Relaxed structures from a DFT study of interstitial H near the interface of amorphous HfO2 on amorphous In2O3

They can include metastable forms and reference structures, such as a clean host or a free molecule. Learned potentials proposed many of the starting structures, and made any amorphous part.

A periodic cell (HHf40In52O158, net moment 1 μB), relaxed in HSE06:
251
Lattice="11 0 0 0 11 0 0 0 26.2338" pbc="T T T"
O 10.884 9.445 0.023
Hf 7.499 8.248 0.246
O 5.859 9.485 0.198
O 10.729 4.603 0.423
Hf 5.551 5.556 0.358
O 9.585 7.142 0.445
O 0.959 0.869 0.512
O 3.798 6.409 0.515
In 9.775 0.173 0.633
O 7.698 0.7 0.643
In 1.69 5.616 0.673
H 9.743 6.203 0.652
O 2.536 3.652 0.883
O 2.725 9.889 1.049
In 0.608 2.877 1.299
In 5.684 0.329 1.392
In 3.673 8.187 1.494
O 3.762 1.365 1.598
O 6.517 7.106 1.61
O 8.633 9.296 1.677
O 9.79 1.932 1.898
In 7.907 2.971 2.046
In 10.761 8.42 1.978
O 5.577 4.627 2.119
O 1.661 7.412 2.072
In 2.07 0.269 2.456
O 6.143 2.014 2.571
In 4.24 3.095 2.714
O 1.022 4.938 2.827
O 8.31 4.873 2.827
O 0.205 10.234 3.072
O 1.262 2.052 3.204
O 5.642 10.271 3.267
In 6.579 5.969 3.437
O 4.197 7.581 3.418
In 7.48 9.299 3.379
In 10.136 5.363 3.626
O 10.18 7.473 3.781
In 10.209 1.533 3.949
In 2.321 6.498 3.868
O 8.208 2.221 4.134
O 3.481 4.529 4.144
O 7.272 7.62 4.44
O 2.661 10.648 4.481
In 6.353 1.048 4.576
O 4.395 2.065 4.644
In 1.579 3.646 4.603
O 10.461 3.512 4.74
In 4.212 9.127 4.868
O 7.953 10.599 4.903
In 0.791 9.681 5.063
O 2.223 8.126 5.32
O 6.422 5.056 5.398
O 1.316 5.613 5.577
O 10.686 0.542 5.684
In 8.279 3.645 5.672
O 9.235 5.529 5.661
In 9.008 7.561 5.657
In 4.787 3.783 5.824
In 3.215 0.927 6.141
O 5.072 10.731 6.17
O 6.67 2.434 6.278
O 1.819 2.566 6.365
O 10.358 8.968 6.471
O 4.629 7.97 6.638
In 8.984 10.602 6.684
In 10.795 4.985 6.99
In 2.648 6.801 7.019
O 4.19 5.265 7.227
In 6.027 6.392 7.157
O 7.6 7.901 7.163
O 9.654 3.177 7.442
In 0.353 1.626 7.529
O 4.196 2.401 7.469
O 1.887 10.95 7.621
In 5.986 1.419 7.925
In 5.705 9.388 7.891
O 1.579 5.059 8.144
O 7.395 10.802 8.084
O 10.074 6.466 8.286
O 10.127 0.161 8.4
In 2.983 3.667 8.574
O 7.299 5.172 8.607
O 1.671 7.74 8.57
In 0.4 9.354 8.591
O 4.706 -0.001 9.033
In 8.283 7.215 9.067
O 5.968 7.702 9.103
O 1.521 2.212 9.364
In 8.736 3.545 9.376
In 2.676 0.401 9.624
O 6.619 2.403 9.651
In 0.679 6.117 9.686
O 9.59 8.897 9.684
O 10.468 4.415 10.046
In 8.626 10.832 10.002
O 4.076 4.252 10.179
In 6.066 4.5 10.185
O 1.393 10.011 10.449
O 9.342 1.84 10.64
In 5.594 0.839 10.905
O 6.684 10.03 10.856
In 0.387 2.916 11.105
O 7.956 7.333 11.163
In 5.695 8.026 11.16
O 7.849 4.276 11.334
O 3.601 7.448 11.262
O 3.622 1.171 11.363
O 0.492 7.173 11.438
O 1.705 4.736 11.576
O 5.763 5.926 11.721
In 9.722 8.288 11.793
In 2.027 8.614 11.846
In 3.685 5.435 11.959
O 9.06 10.293 12.063
In 8.306 2.596 12.445
O 6.776 1.185 12.521
O 0.98 1.602 12.736
In 7.691 5.907 12.716
O 10.266 3.689 12.899
In 0.242 5.522 12.924
In 3.062 2.254 13.073
O 4.478 3.713 13.117
O 5.848 8.684 13.192
In 7.222 10.251 13.214
In 10.537 0.016 13.292
O 0.217 9.063 13.29
O 9.531 6.804 13.379
O 3.126 9.084 13.545
O 9.303 1.562 14.018
O 7.223 3.454 14.193
O 1.65 3.899 14.247
O 4.001 6.09 14.16
O 3.67 1.011 14.618
Hf 0.15 2.655 14.607
O 6.763 5.995 14.563
O 0.802 6.419 14.728
Hf 4.531 8.096 14.706
O 8.742 9.254 14.689
Hf 5.438 4.314 14.795
In 2.267 10.426 14.83
O 0.534 0.543 15.128
Hf 10.462 8.024 15.104
O 6.923 0.337 15.156
Hf 2.458 5.495 15.509
Hf 7.968 2.189 15.618
O 9.709 3.619 15.669
O 1.216 8.826 15.72
O 6.171 8.387 15.847
O 3.637 3.862 15.943
O 3.878 9.748 16.075
Hf 4.957 0.608 16.193
O 5.931 2.583 16.275
O 9.257 6.517 16.269
O 3.351 7.181 16.321
Hf 7.175 6.82 16.429
Hf 8.109 10.054 16.478
O 9.168 0.809 16.595
O 0.923 2.433 16.614
O 5.743 5.34 16.692
O 10.068 9.352 16.904
Hf 9.416 4.728 17.29
Hf 0.119 0.746 17.387
O 1.77 5.045 17.365
Hf 2.287 8.51 17.379
O 8.064 3.221 17.477
O 6.275 10.686 17.477
O 3.696 1.151 17.633
Hf 2.607 3.113 17.636
O 7.855 8.351 17.759
O 1.548 10.401 17.88
Hf 6.266 3.969 17.989
O 0.68 7.47 18.137
O 7.664 5.6 18.249
O 4.434 3.417 18.566
O 10.637 4.425 18.783
Hf 9.926 8.584 18.801
O 8.505 10.345 18.829
O 10.12 1.508 19.049
O 1.536 1.652 18.953
Hf 6.598 9.642 19.117
O 3.209 9.027 19.191
Hf 1.238 5.797 19.349
Hf 2.956 0.128 19.361
O 5.864 7.811 19.399
O 2.166 3.871 19.628
O 3.159 6.278 19.567
O 9.068 7.16 19.917
O 5.007 10.697 19.917
Hf 0.273 2.89 20.117
O 6.174 4.419 20.095
Hf 7.162 6.362 20.224
O 10.522 9.843 20.255
Hf 8.989 0.534 20.436
Hf 4.139 3.615 20.529
Hf 4.04 7.658 20.521
O 7.261 1.747 20.636
O 0.523 7.372 20.651
O 3.696 1.656 20.813
O 7.226 10.181 21.072
O 0.309 4.857 21.176
O 1.961 10.69 21.207
O 8.456 5.084 21.299
O 9.637 2.408 21.362
Hf 5.684 0.717 21.548
O 5.492 6.622 21.514
Hf 0.868 9.041 21.734
Hf 9.936 6.477 21.829
Hf 7.473 3.45 21.851
O 1.139 2.406 21.964
O 3.251 4.686 21.955
O 7.823 7.533 22.031
O 2.796 8.033 22.07
O 5.426 2.803 22.157
O 9.365 0.041 22.388
O 10.031 8.448 22.647
O 4.299 10.873 22.727
Hf 2.552 1.037 22.766
Hf 8.075 9.49 22.907
Hf 1.383 4.393 22.974
O 6.483 4.761 23.212
O 0.696 6.409 23.172
Hf 10.294 1.689 23.267
Hf 6.47 6.786 23.388
O 6.822 0.295 23.513
O 8.309 2.823 23.571
Hf 4.456 4.385 23.633
O 6.176 8.821 23.653
O 0.88 0.498 23.784
O 3.039 2.797 23.772
O 9.298 6.165 23.938
O 1.122 8.943 23.859
O 10.901 3.514 24.022
O 4.565 6.433 23.988
Hf 2.605 7.255 24.042
O 2.541 5.18 24.441
Hf 4.998 10.263 24.569
Hf 10.485 7.785 24.684
O 3.159 0.461 24.834
O 8.615 8.873 24.822
O 9.403 1.062 25
O 3.449 8.919 24.955
Hf 7.438 1.657 25.102
In 9.317 4.418 25.075
O 6.894 6.577 25.417
O 4.96 3.919 25.544
Hf 1.702 10.202 25.46
O 5.465 1.105 25.579
O 1.224 7.185 25.625
In 3.55 2.273 25.862
O 7.801 3.464 26.168

A periodic cell (HHf80In104O316, charge +1), relaxed in HSE06:
501
Lattice="11 11 0 -11 11 0 0 0 26.2338" pbc="T T T"
O -0.127 20.477 0.006
O -0.124 9.512 0.071
Hf -3.358 8.139 0.229
Hf 7.748 8.123 0.224
O 5.86 9.495 0.212
Hf 5.422 5.599 0.3
O -1.524 7.207 0.347
O -5.226 9.452 0.296
O -1.464 18.162 0.296
Hf -5.419 5.485 0.367
O 0.023 15.551 0.382
O -0.072 4.532 0.495
O -9.965 11.815 0.54
In 1.815 16.68 0.55
O 3.884 17.436 0.531
In 9.789 11.176 0.636
In -1.133 11.287 0.608
O 1.088 11.846 0.581
In 1.755 5.652 0.673
O 3.765 6.574 0.67
O -3.244 11.835 0.728
O 7.726 11.858 0.731
O 2.672 3.66 0.972
O 2.734 14.666 1.005
O -8.263 9.714 1.089
O 2.737 9.587 1.196
In 0.738 2.796 1.276
In -6.807 8.294 1.385
In -5.258 11.356 1.39
In 5.746 11.363 1.371
In 0.778 13.93 1.442
O -4.52 7.111 1.636
O 6.432 7.24 1.648
In 4.493 8.405 1.552
O -7.213 12.296 1.595
O 3.797 12.266 1.604
H 1.96 8.289 1.743
O -2.47 9.336 1.727
O 8.656 9.339 1.69
O -1.118 1.922 1.891
O -1.079 12.991 1.893
In -0.245 19.31 1.897
In -0.508 8.421 1.959
In -3.046 13.87 2.01
In 7.941 13.866 2.046
O 1.541 18.225 2.049
O 5.6 15.563 2.136
O -5.462 15.675 2.059
O 1.437 7.551 2.153
In -8.883 11.173 2.443
In 2.113 11.169 2.456
O -4.879 13.059 2.591
O 6.138 12.972 2.67
In -6.785 14.095 2.679
In 4.194 14.063 2.71
O -2.69 4.76 2.912
O 1.129 5.075 2.861
O -2.713 15.752 2.912
O 1.002 15.753 2.901
O 0.231 21.161 3.041
O 5.538 10.024 3.063
O 0.141 10.248 3.107
O 1.362 2.03 3.205
O -5.395 10.257 3.248
In 7.449 9.211 3.336
O 1.376 12.965 3.292
In -4.413 5.895 3.437
O -6.815 7.609 3.374
In -3.612 9.213 3.405
In -4.433 16.902 3.416
O 4.174 7.556 3.471
In -0.834 5.351 3.568
In -0.853 16.32 3.601
O -0.904 18.427 3.74
O -0.952 7.446 3.771
In 2.345 17.462 3.789
In -0.695 1.514 3.916
In 2.367 6.519 3.864
In -0.719 12.428 3.916
O -2.752 13.036 4.081
O 8.276 13.109 4.144
O 3.519 4.512 4.164
O 3.487 15.52 4.168
O 7.234 7.554 4.434
O -3.809 7.545 4.484
O -8.361 10.604 4.495
O 2.644 10.595 4.512
O -0.494 3.507 4.644
In 1.614 3.66 4.608
In -4.662 11.996 4.552
In 6.355 12.036 4.61
O -6.622 13.03 4.633
O 4.372 13.036 4.658
In 1.566 14.62 4.661
O -0.571 14.413 4.755
In -6.828 9.087 4.866
In 4.172 9.084 4.909
O 7.817 10.498 4.908
O -3.13 10.472 4.96
In 0.767 20.609 5.017
In 0.765 9.635 5.063
O 2.197 8.093 5.35
O 2.209 19.068 5.284
O -4.564 5.008 5.415
O -4.571 16.015 5.388
In -2.683 3.614 5.601
O 1.337 5.593 5.607
In -2.672 14.554 5.557
O 1.287 16.595 5.57
In -2.02 18.496 5.629
O -0.336 0.493 5.655
O -1.724 5.486 5.665
In -2.035 7.506 5.654
O -0.318 11.491 5.71
O -1.761 16.469 5.65
In -6.196 14.746 5.804
In 4.785 14.762 5.813
O -5.94 10.701 6.147
O 5.066 10.705 6.127
In -7.798 11.907 6.108
In 3.195 11.905 6.14
O -4.305 13.397 6.221
O 6.698 13.408 6.262
O 1.8 2.543 6.362
O 1.813 13.55 6.419
O -0.68 19.927 6.422
O -0.663 8.906 6.463
O -6.382 7.938 6.627
In 8.96 10.57 6.633
O 4.617 7.946 6.669
In -2.018 10.553 6.675
In -0.192 4.975 7.03
In 2.643 6.75 7.043
In -0.234 15.955 7.008
In 2.614 17.75 6.984
In 6.033 6.354 7.132
O 4.208 5.229 7.226
In -4.988 6.359 7.157
O -3.406 7.857 7.18
O 7.594 7.852 7.152
O 4.174 16.24 7.214
O -1.337 3.144 7.392
O -6.798 13.372 7.44
O -1.356 14.129 7.441
In 0.345 1.582 7.515
In 0.329 12.589 7.538
O 4.202 13.384 7.452
O -9.124 10.914 7.574
O 1.886 10.923 7.618
In -5.281 9.342 7.866
In 5.705 9.365 7.893
In -5.009 12.375 7.856
In 5.985 12.399 7.899
O 7.383 10.776 8.047
O -3.603 10.77 8.059
O 1.562 16.024 8.139
O 1.605 5.037 8.165
O -0.91 6.438 8.336
O -0.94 17.453 8.29
O -0.874 11.105 8.399
O 10.107 11.114 8.357
O 1.641 18.7 8.528
In 2.983 3.615 8.563
O -3.707 5.142 8.594
O 1.673 7.702 8.588
In 0.384 9.29 8.605
In 2.964 14.63 8.559
O -3.728 16.154 8.61
In 0.361 20.302 8.57
O -6.281 10.951 8.959
O 4.688 10.988 8.992
In -2.718 7.174 9.081
O -5.056 7.655 9.093
O 5.969 7.687 9.102
In -2.737 18.183 9.073
O 1.538 2.154 9.345
In -2.272 3.509 9.342
O 1.502 13.184 9.36
In -2.3 14.504 9.356
In -8.316 11.33 9.556
In 2.652 11.371 9.616
O -4.377 13.375 9.582
O 6.6 13.393 9.615
In 0.71 6.059 9.747
O -1.423 8.864 9.692
In 0.674 17.082 9.69
O -1.443 19.882 9.684
O -0.497 4.313 9.947
In -2.364 10.793 9.996
In 8.623 10.816 10.007
O -0.562 15.379 10.007
O 4.051 4.176 10.2
O 4.063 15.232 10.158
In -4.966 15.472 10.177
In 6.054 15.488 10.176
O -9.601 9.956 10.381
O 1.378 9.985 10.445
O -1.7 1.808 10.593
O -1.683 12.808 10.629
O -4.29 9.974 10.786
O 6.643 10.039 10.822
In -5.354 11.765 10.814
In 5.565 11.855 10.863
In 0.412 2.897 11.112
In 5.667 7.997 11.148
In 0.355 13.903 11.094
O -3.062 7.302 11.165
In -5.317 7.996 11.154
O -3.071 18.304 11.168
O -3.153 4.262 11.295
O -7.426 7.434 11.258
O 3.572 7.437 11.254
O -7.319 12.044 11.272
O 3.598 12.169 11.336
O -3.186 15.246 11.315
O 0.451 18.16 11.425
O 1.662 4.803 11.53
O 0.458 7.183 11.454
O 1.675 15.743 11.539
O -5.251 5.902 11.717
O 5.73 5.899 11.712
In -1.308 8.272 11.817
In -1.316 19.278 11.804
In 1.987 19.605 11.836
In 2 8.601 11.869
In 3.667 16.423 11.947
In 3.651 5.429 11.967
O -1.963 10.28 12.068
O 8.995 10.278 12.081
In -2.728 13.575 12.435
In 8.304 13.582 12.412
O -4.257 12.155 12.481
O 6.727 12.217 12.487
In -3.312 5.868 12.717
O 0.961 12.605 12.715
In -3.345 16.872 12.725
O 1.134 1.763 12.762
O -0.768 3.691 12.845
O -0.763 14.686 12.88
In 0.22 16.512 12.919
In 0.237 5.531 12.992
In -7.814 13.127 12.95
In 3.04 13.256 13.06
O -6.586 14.716 13.122
O 4.454 14.715 13.105
O -5.184 8.699 13.168
O 5.809 8.675 13.158
In -3.795 10.245 13.241
In 7.107 10.275 13.159
O 0.198 9.082 13.305
In -0.483 11.028 13.284
O 0.178 20.005 13.297
O -1.492 6.793 13.392
O -1.508 17.776 13.389
O -7.908 9.08 13.524
O 3.11 9.091 13.552
In 10.178 10.768 13.717
O -1.727 12.567 14.007
O 9.287 12.598 14.01
O 3.977 6.11 14.173
O -3.827 14.454 14.167
O 7.213 14.451 14.17
O 1.628 14.899 14.223
O 3.987 17.091 14.155
O 1.483 4.127 14.303
Hf 0.174 2.671 14.534
O -4.245 5.99 14.556
O 8.78 9.344 14.645
O -7.314 11.979 14.586
O 3.659 12.025 14.602
Hf 0.122 13.663 14.607
O -4.282 16.99 14.571
O 0.808 6.563 14.739
Hf -6.503 8.097 14.697
Hf 4.518 8.123 14.721
O -2.29 9.276 14.697
O 0.773 17.383 14.744
In -8.769 10.433 14.782
In 2.261 10.449 14.837
Hf -5.616 15.324 14.806
Hf 5.43 15.314 14.788
O 0.522 0.557 15.125
Hf -0.543 8.076 15.13
O 6.906 11.336 15.136
O 0.517 11.567 15.111
Hf -0.551 18.941 15.137
O -4.103 11.356 15.153
Hf 2.42 5.561 15.533
Hf 2.454 16.485 15.514
Hf -3.071 13.206 15.609
Hf 7.967 13.209 15.619
O -1.3 3.606 15.658
O -1.328 14.624 15.663
O 1.169 19.843 15.704
O -4.871 8.386 15.832
O 6.232 8.428 15.782
O 1.208 8.894 15.76
O 3.577 3.891 15.929
O 3.622 14.856 15.931
O -7.18 9.757 16.073
O 3.899 9.777 16.061
Hf -6.08 11.616 16.2
Hf 4.943 11.637 16.194
O -1.749 6.535 16.268
O 3.359 7.24 16.343
O -5.114 13.602 16.265
O 5.927 13.602 16.264
O -1.806 17.49 16.263
O 3.309 18.195 16.305
Hf -3.836 6.836 16.421
Hf -3.865 17.813 16.449
Hf 8.051 10.034 16.494
Hf -2.909 10.087 16.488
O 0.939 2.466 16.568
O -1.854 11.839 16.585
O 9.166 11.773 16.564
O 0.899 13.45 16.609
O -5.272 5.352 16.681
O -5.305 16.348 16.706
O -0.945 9.399 16.915
O -1.03 20.211 16.872
Hf -1.585 4.739 17.271
Hf -1.624 15.713 17.303
Hf 0.115 0.831 17.399
O 1.754 5.098 17.394
Hf 2.268 8.543 17.415
Hf 0.098 11.763 17.391
O 1.767 16.051 17.367
Hf 2.262 19.55 17.356
O -2.945 3.234 17.473
O -4.753 10.703 17.471
O 6.254 10.711 17.481
O -2.98 14.219 17.477
Hf 2.575 3.164 17.639
O -7.348 12.166 17.625
O 3.675 12.17 17.631
Hf 2.589 14.118 17.645
O -3.164 8.376 17.745
O 7.758 8.343 17.787
O -9.531 10.425 17.889
O 1.539 10.431 17.901
Hf -4.77 14.979 18.007
Hf 6.256 14.99 17.99
O 0.67 18.479 18.121
O -3.343 5.618 18.236
O 0.663 7.511 18.169
O -3.369 16.598 18.261
O -6.604 14.431 18.571
O 4.418 14.444 18.561
O -0.381 4.455 18.788
Hf -1.095 8.621 18.816
O 8.491 10.35 18.806
O -2.52 10.372 18.824
O -0.38 15.443 18.78
Hf -1.085 19.589 18.819
O 1.501 1.702 18.941
O -0.914 1.56 19.039
O -0.897 12.53 19.039
O 1.516 12.678 18.954
Hf -4.428 9.666 19.117
Hf 6.57 9.66 19.13
O 3.183 9.047 19.23
O -7.828 9.056 19.17
Hf 1.22 16.82 19.348
Hf 1.207 5.836 19.39
O -5.151 7.833 19.374
Hf -8.08 11.161 19.366
Hf 2.933 11.156 19.386
O 5.82 7.841 19.458
O 3.136 6.29 19.617
O 2.146 14.892 19.632
O 3.148 17.283 19.575
O 2.134 3.907 19.652
O -1.941 7.189 19.921
O -6.033 10.708 19.916
O 4.981 10.73 19.918
O -1.969 18.178 19.912
Hf 0.243 2.935 20.14
Hf 0.255 13.916 20.122
O -4.88 15.456 20.096
O 6.157 15.453 20.084
Hf -3.842 6.387 20.214
Hf -3.875 17.385 20.243
O -0.507 20.883 20.25
O -0.503 9.87 20.27
Hf -2.041 11.571 20.433
Hf 8.963 11.568 20.426
Hf -6.972 7.687 20.492
Hf -6.913 14.654 20.538
Hf 4.106 14.656 20.525
Hf 4.011 7.677 20.571
O -3.782 12.774 20.612
O 7.23 12.777 20.621
O 0.477 18.407 20.63
O 0.511 7.405 20.698
O -7.334 12.685 20.795
O 3.671 12.693 20.802
O -3.807 10.212 21.063
O 7.208 10.22 21.055
O 0.281 4.893 21.202
O -9.075 10.739 21.206
O 1.936 10.722 21.231
O 0.294 15.89 21.176
O -2.564 5.122 21.309
O -1.386 13.44 21.332
O -2.575 16.108 21.297
O -1.388 2.444 21.354
O -5.518 6.657 21.493
Hf -5.357 11.747 21.539
Hf 5.644 11.763 21.54
O 5.455 6.627 21.575
Hf 0.837 20.081 21.718
Hf 0.843 9.077 21.777
Hf -3.561 14.468 21.84
Hf 7.448 14.48 21.842
Hf -1.1 17.505 21.833
Hf -1.09 6.516 21.869
O 1.107 2.458 22.003
O 3.211 4.706 22.006
O -3.188 7.56 22.034
O 1.105 13.444 21.993
O 3.203 15.691 21.982
O -3.202 18.55 22.021
O 2.769 19.06 22.022
O 2.777 8.051 22.121
O 5.387 13.836 22.146
O -5.621 13.83 22.152
O -1.662 11.083 22.378
O 9.339 11.087 22.379
O -0.994 19.488 22.639
O -0.984 8.49 22.684
O -6.734 10.909 22.733
O 4.273 10.927 22.74
Hf -8.504 12.054 22.805
Hf 2.5 12.055 22.813
Hf -2.949 9.53 22.899
Hf 8.046 9.529 22.88
Hf 1.334 4.429 23.029
Hf 1.327 15.425 23.001
O -4.551 4.774 23.199
O 0.678 6.428 23.223
O -4.535 15.759 23.219
O 0.657 17.438 23.185
Hf -0.749 1.746 23.285
Hf -0.743 12.749 23.261
Hf -4.558 6.797 23.371
Hf 6.489 6.781 23.416
O -2.762 2.768 23.522
O -4.215 11.289 23.514
O 6.8 11.293 23.52
O -2.769 13.723 23.489
O 6.15 8.814 23.621
Hf -6.554 15.376 23.635
Hf 4.432 15.388 23.629
O -4.842 8.822 23.658
O 0.849 11.546 23.816
O -10.156 11.565 23.82
O -7.971 13.796 23.822
O 3.009 13.803 23.826
O 1.136 20.009 23.811
O 1.124 8.977 23.905
O -1.765 17.238 23.923
O 4.528 17.433 23.936
O -0.199 3.597 24.049
O -1.731 6.229 23.964
O -0.227 14.613 23.987
Hf 2.603 18.299 23.986
O 4.588 6.399 24.128
Hf 2.597 7.274 24.084
O 2.511 5.193 24.518
Hf -5.98 10.292 24.542
Hf 5.031 10.281 24.544
O 2.497 16.211 24.492
Hf -0.525 18.837 24.684
Hf -0.557 7.841 24.751
O -2.43 8.984 24.821
O 8.574 8.971 24.798
O -7.504 8.912 24.903
O 3.49 8.927 24.935
O -7.842 11.433 24.871
O 3.16 11.428 24.897
O -1.606 12.079 24.993
O 9.377 12.083 25.024
Hf -3.53 12.725 25.09
Hf 7.452 12.734 25.09
In -1.587 4.65 25.313
In -1.56 15.678 25.303
O -4.143 6.553 25.41
Hf -9.241 10.11 25.514
O -6.033 14.905 25.549
O 4.982 14.893 25.522
O -4.113 17.546 25.461
Hf 1.779 10.113 25.55
O -5.49 12.113 25.587
O 5.496 12.132 25.573
O 1.27 18.33 25.59
O 1.227 7.261 25.679
In -7.413 13.239 25.876
In 3.566 13.246 25.883
O -3.144 3.548 26.189
O -3.065 14.503 26.151
